Relaxed structures from a DFT study of Cu on Zn's site next to a vacancy of Zn in ZnO (P63mc)

They can include metastable forms, forms that only their symmetry keeps from distorting, and reference structures, such as a clean host or a free molecule. Many lattices were held, and may come from another functional. Learned potentials proposed many of the starting structures, and made any amorphous part.

A supercell with the defect (1 Cu, 70 O and 68 Zn atoms, charge -1, net moment 2 μB), relaxed in HSE06:
139
Lattice="0 11.2078 -5.2115 8.0885 -8.4059 -5.2115 -8.0885 -8.4059 -5.2115" pbc="T T T"
O 0.004 -9.509 -13.728
O 0.014 -3.723 -13.654
Zn -1.606 -4.701 -13.026
Zn 1.624 -4.637 -13.009
Zn -3.243 -1.855 -13.026
Zn 0.001 -1.861 -13.025
Zn 3.248 -1.848 -13.019
O 3.254 -7.465 -11.056
O 4.864 0.923 -11.078
O 0.016 -13.111 -11.047
O -1.627 -10.3 -11.039
O 1.63 -10.297 -11.047
O -3.257 -7.477 -11.036
O 1.633 -4.655 -11.049
O -1.631 -4.637 -11.039
O -0.003 -1.863 -11.042
O 3.239 -1.861 -11.043
O -3.263 -1.827 -11.04
O -1.649 0.935 -11.047
O 1.624 0.932 -11.045
O -4.946 1 -11.034
O 0.011 -7.466 -10.766
Zn 0 -9.325 -10.471
Zn -1.604 -6.542 -10.479
Zn -0.003 1.879 -10.459
Zn -0.015 -14.966 -10.409
Zn -1.61 -12.157 -10.428
Zn 1.62 -12.148 -10.42
Zn 1.612 -6.541 -10.433
Zn -3.25 -3.72 -10.437
Zn 0 -3.744 -10.425
Zn 3.251 -3.729 -10.416
Zn -4.895 -0.931 -10.417
Zn -1.621 -0.931 -10.421
Zn 1.621 -0.931 -10.418
Zn 4.867 -0.928 -10.413
Cu -6.524 1.843 -10.372
Zn 6.488 1.848 -10.377
Zn -3.247 1.878 -10.409
Zn 3.262 1.85 -10.405
O -6.238 2.011 -8.586
O 3.238 -9.34 -8.451
O 4.859 -6.543 -8.45
O -3.244 -3.729 -8.451
O -4.848 -0.922 -8.452
O 0.001 1.873 -8.47
O 6.333 1.962 -8.504
O -1.61 4.665 -8.478
O 1.62 4.662 -8.47
O -1.619 -12.148 -8.442
O 1.624 -12.146 -8.44
O -3.255 -9.351 -8.43
O -0.003 -9.382 -8.428
O -4.872 -6.554 -8.439
O -1.654 -6.523 -8.435
O 1.659 -6.521 -8.414
O -6.45 -3.755 -8.446
O 6.454 -3.757 -8.436
O 0.004 -3.739 -8.444
O 3.239 -3.733 -8.439
O -1.619 -0.935 -8.442
O 1.613 -0.939 -8.438
O 4.842 -0.941 -8.442
O -3.206 1.87 -8.443
O 3.217 1.858 -8.436
O -4.831 4.7 -8.438
O 4.845 4.705 -8.429
Zn -0.001 -7.474 -7.939
Zn -4.886 -10.257 -7.838
Zn -1.621 -10.276 -7.826
Zn 1.619 -10.271 -7.817
Zn 4.857 -10.272 -7.829
Zn -3.237 -7.474 -7.83
Zn 3.247 -7.478 -7.806
Zn -4.852 -4.68 -7.825
Zn -1.624 -4.672 -7.838
Zn 1.625 -4.67 -7.813
Zn 4.851 -4.677 -7.807
Zn -3.245 -1.867 -7.827
Zn -0.002 -1.874 -7.828
Zn 3.243 -1.864 -7.815
Zn -6.501 -1.84 -7.82
Zn 6.499 -1.829 -7.82
Zn -4.832 0.927 -7.803
Zn -1.598 0.936 -7.823
Zn 1.614 0.938 -7.827
Zn 4.906 0.938 -7.818
Zn -3.224 3.741 -7.821
Zn 0.005 3.738 -7.829
Zn 3.249 3.725 -7.832
Zn -1.621 6.531 -7.841
Zn 1.61 6.526 -7.844
O 0.001 -7.476 -5.899
O 6.486 -7.478 -5.862
O -1.627 -4.669 -5.853
O -1.625 6.546 -5.877
O 1.615 6.549 -5.878
O 0.028 9.356 -5.904
O -6.461 -7.576 -5.819
O -3.244 -7.48 -5.842
O 3.254 -7.488 -5.828
O -4.862 -4.706 -5.84
O 1.624 -4.671 -5.831
O 4.854 -4.689 -5.826
O -3.246 -1.871 -5.849
O -0.007 -1.87 -5.85
O 3.235 -1.874 -5.832
O -1.61 0.941 -5.844
O 1.605 0.941 -5.842
O -3.223 3.747 -5.843
O -0.003 3.748 -5.847
O 3.223 3.746 -5.843
Zn -1.602 -6.548 -5.253
Zn -4.844 -6.557 -5.191
Zn 1.616 -6.56 -5.246
Zn 4.872 -6.563 -5.188
Zn -3.247 -3.743 -5.23
Zn -0.004 -3.744 -5.237
Zn 3.244 -3.742 -5.209
Zn -4.868 -0.929 -5.216
Zn -1.628 -0.931 -5.236
Zn 1.615 -0.931 -5.245
Zn 4.864 -0.934 -5.215
Zn -3.227 1.882 -5.213
Zn 0 1.886 -5.208
Zn 3.231 1.876 -5.221
Zn -1.61 4.701 -5.194
Zn 1.609 4.696 -5.207
Zn -0.011 7.493 -5.179
O -3.232 -3.73 -3.257
O -0.005 -3.743 -3.263
O -1.623 -0.928 -3.263
O 1.6 -0.933 -3.265
O 3.226 -3.714 -3.224
O 0.009 1.871 -3.225
Zn -0.017 -1.879 -2.655
Zn -1.616 0.933 -2.614
Zn 1.608 0.915 -2.625
Zn 0.002 3.761 -2.615
